Relaxed structures from a DFT study of these cases:
- bulk tetragonal (P42/nmc) Hf0.5Zr0.5O2; ordered alloy, clamped to the polar phase's lattice in its (100) plane, pseudocubic indices, fourfold axis in the plane along the polar phase's long axis
- bulk rock-salt TiN; stress-free
- a shorted capacitor of tetragonal (P42/nmc) Hf0.5Zr0.5O2 (100) between Ti-ended TiN(111) electrodes; 8 cation planes thick, ordered alloy, clamped to the polar phase's lattice, pseudocubic indices, fourfold axis in the plane along the polar phase's long axis, rock-salt TiN strained to fit the film, abrupt single-domain model

They can include metastable forms, forms that only their symmetry keeps from distorting, and reference structures, such as a clean host or a free molecule. Many lattices were held, and may come from another functional. Learned potentials proposed many of the starting structures, and made any amorphous part.

A periodic stack of film and electrode (24 Hf, 30 N, 96 O, 40 Ti and 24 Zr atoms), relaxed in r2SCAN+rVV10 with its third lattice vector free:
214
Lattice="5.2453 0 0 0.0046 15.1053 0 0.9349 -4.042 29.8678" pbc="T T T"
Hf 0.081 10.015 0.018
Hf 5.225 0.253 0.113
Hf 5.113 5.226 0.092
Zr 2.975 12.736 0.139
O 1.406 11.478 1.02
O 3.959 3.809 1.127
O 1.318 3.978 1.124
O 1.617 14.056 1.079
O 3.749 1.276 1.224
O 1.107 6.484 1.162
O 4.068 8.853 1.163
O 1.1 1.487 1.308
O 3.756 6.385 1.253
O 1.416 8.949 1.324
O 4.05 11.358 1.31
O 4.276 13.922 1.361
Zr 2.508 5.139 2.387
Zr 2.682 10.146 2.408
Hf 0.272 12.593 2.401
Zr 2.6 0.156 2.544
Hf 5.159 2.723 2.458
Hf 5.273 7.7 2.512
O 1.789 11.553 3.598
O 0.989 3.959 3.69
O 3.626 3.987 3.714
O 1.585 6.479 3.678
O 3.743 9.021 3.749
O 1.012 14.034 3.654
O 1.564 1.411 3.803
O 4.211 1.495 3.775
O 4.233 6.52 3.818
O 1.09 8.984 3.789
O 4.433 11.623 3.849
O 3.617 14.175 3.916
Hf 5.251 0.142 4.984
Zr 2.641 2.659 5.018
Hf 5.224 5.189 5.014
Zr 2.649 7.695 4.994
Zr 2.742 12.732 5.037
Hf 5.274 10.197 5.062
O 1.573 3.942 6.238
O 1.037 6.458 6.231
O 1.12 11.487 6.221
O 1.627 13.998 6.242
O 1.043 1.4 6.298
O 3.684 1.407 6.291
O 4.216 3.913 6.271
O 3.666 6.431 6.292
O 4.227 8.936 6.28
O 1.599 8.953 6.295
O 3.75 11.452 6.312
O 4.283 13.983 6.321
Zr 2.644 0.125 7.538
Hf 5.257 2.641 7.531
Zr 2.623 5.162 7.534
Hf 5.27 7.681 7.543
Hf 5.316 12.705 7.544
Zr 2.647 10.206 7.551
O 1.065 -1.107 8.79
O 3.702 -1.103 8.821
O 1.608 1.398 8.818
O 4.247 1.416 8.833
O 1.034 3.925 8.774
O 3.674 3.933 8.825
O 1.577 6.449 8.769
O 4.228 6.438 8.805
O 1.026 8.969 8.8
O 3.676 8.956 8.829
O 1.627 11.5 8.763
O 4.263 11.48 8.83
Hf 5.28 0.125 10.067
Zr 2.654 2.637 10.074
Hf 5.241 5.153 10.057
Zr 2.622 7.675 10.059
Hf 5.227 10.186 10.095
Zr 2.674 12.729 10.077
O 1.616 -1.118 11.331
O 4.259 -1.119 11.322
O 1.598 3.914 11.299
O 1.038 6.42 11.311
O 3.667 6.427 11.313
O 1.542 8.93 11.309
O 1.029 11.464 11.286
O 1.064 1.386 11.359
O 3.708 1.423 11.374
O 4.233 3.933 11.373
O 4.166 8.959 11.381
O 3.683 11.474 11.372
Zr 2.649 0.14 12.601
Hf 5.289 2.661 12.594
Zr 2.623 5.161 12.609
Hf 5.253 7.672 12.554
Zr 2.557 10.211 12.575
Hf 5.292 12.727 12.629
O 1.676 11.644 13.7
O 3.725 -1.121 13.808
O 1.08 -1.034 13.846
O 1.037 3.996 13.782
O 4.19 6.45 13.816
O 1.538 6.499 13.842
O 0.866 9.092 13.768
O 4.293 1.427 13.926
O 1.655 1.458 13.912
O 3.682 3.944 13.927
O 3.514 9.016 13.998
O 4.282 11.504 13.954
Hf 5.245 5.168 15.093
Zr 2.692 12.736 15.068
Hf 5.379 0.199 15.16
Zr 2.774 2.607 15.237
Zr 2.598 7.619 15.19
Hf 5.02 10.067 15.208
O 4.189 -1.042 16.301
O 3.858 6.421 16.282
O 1.24 8.828 16.3
O 1.016 11.393 16.252
O 1.541 -1.253 16.395
O 1.522 3.856 16.36
O 4.171 3.952 16.443
O 1.208 6.325 16.423
O 1.33 1.281 16.498
O 3.971 1.446 16.495
O 3.676 11.529 16.534
O 3.882 8.949 16.578
Hf 5.309 -2.275 17.499
Hf 5.408 2.7 17.521
Zr 2.317 10.204 17.468
Zr 2.686 5.131 17.625
Hf 5.21 7.486 17.582
Zr 2.745 0.083 17.656
O 3.662 -1.899 18.83
O 0.968 -0.67 18.832
O 3.551 7.14 18.838
O 0.972 8.752 18.916
O 1.042 11.576 18.89
O 3.536 10.14 19.081
Ti 4.487 -0.433 20.147
Ti 4.423 5.574 20.106
Ti 1.871 7.06 20.12
Ti 1.888 -1.969 20.197
Ti 1.753 1.006 20.193
Ti 4.393 2.553 20.218
Ti 1.789 4.02 20.176
Ti 4.39 8.604 20.238
Ti 4.393 11.653 20.246
Ti 1.784 10.097 20.305
N 5.328 -1.964 21.303
N 2.697 -0.454 21.318
N 5.272 1.054 21.313
N 2.65 2.531 21.274
N 5.293 4.051 21.27
N 2.685 5.557 21.299
N 5.317 7.08 21.273
N 2.665 8.58 21.335
N 5.277 10.124 21.35
N 2.682 11.622 21.361
Ti 3.549 -1.97 22.524
Ti 0.905 -0.457 22.517
Ti 3.543 1.048 22.498
Ti 0.938 2.543 22.494
Ti 3.55 4.057 22.487
Ti 0.908 5.562 22.456
Ti 3.541 7.074 22.481
Ti 0.947 8.579 22.509
Ti 3.566 10.118 22.521
Ti 0.956 11.643 22.516
N 1.806 -1.956 23.745
N 1.809 1.05 23.747
N 4.424 2.557 23.748
N 1.797 4.056 23.739
N 4.431 5.555 23.723
N 1.807 7.054 23.725
N 4.424 8.571 23.723
N 1.797 10.112 23.743
N 4.428 11.641 23.747
N 4.433 -0.455 23.754
Ti 5.319 -1.971 24.992
Ti 2.694 -0.459 24.994
Ti 5.302 1.053 24.995
Ti 2.676 2.561 25.007
Ti 5.32 4.054 25.001
Ti 2.695 5.552 24.956
Ti 5.303 7.066 24.96
Ti 2.659 8.597 24.961
Ti 5.282 10.119 24.951
Ti 2.658 11.623 24.985
N 3.564 7.066 26.128
N 0.95 8.606 26.114
N 3.546 10.105 26.132
N 0.897 -3.478 26.188
N 3.53 -1.963 26.178
N 0.957 -0.451 26.18
N 3.583 1.028 26.218
N 0.94 2.559 26.215
N 3.556 4.056 26.168
N 0.919 5.57 26.184
Ti 1.831 7.09 27.234
Ti 4.462 8.576 27.174
Ti 1.81 10.115 27.23
Ti 4.359 -3.477 27.272
Ti 1.75 -1.933 27.34
Ti 4.479 -0.499 27.304
Ti 1.838 1.058 27.273
Ti 4.446 2.524 27.307
Ti 4.353 5.56 27.343
Ti 1.814 4.085 27.353
O 2.693 8.623 28.39
O 2.558 -3.422 28.643
O 2.678 5.623 28.637
O 5.25 7.236 28.559
O 5.2 10.055 28.589
O 5.259 -2.188 28.656
Zr 3.485 -1.421 29.839
Zr 3.527 3.607 29.855
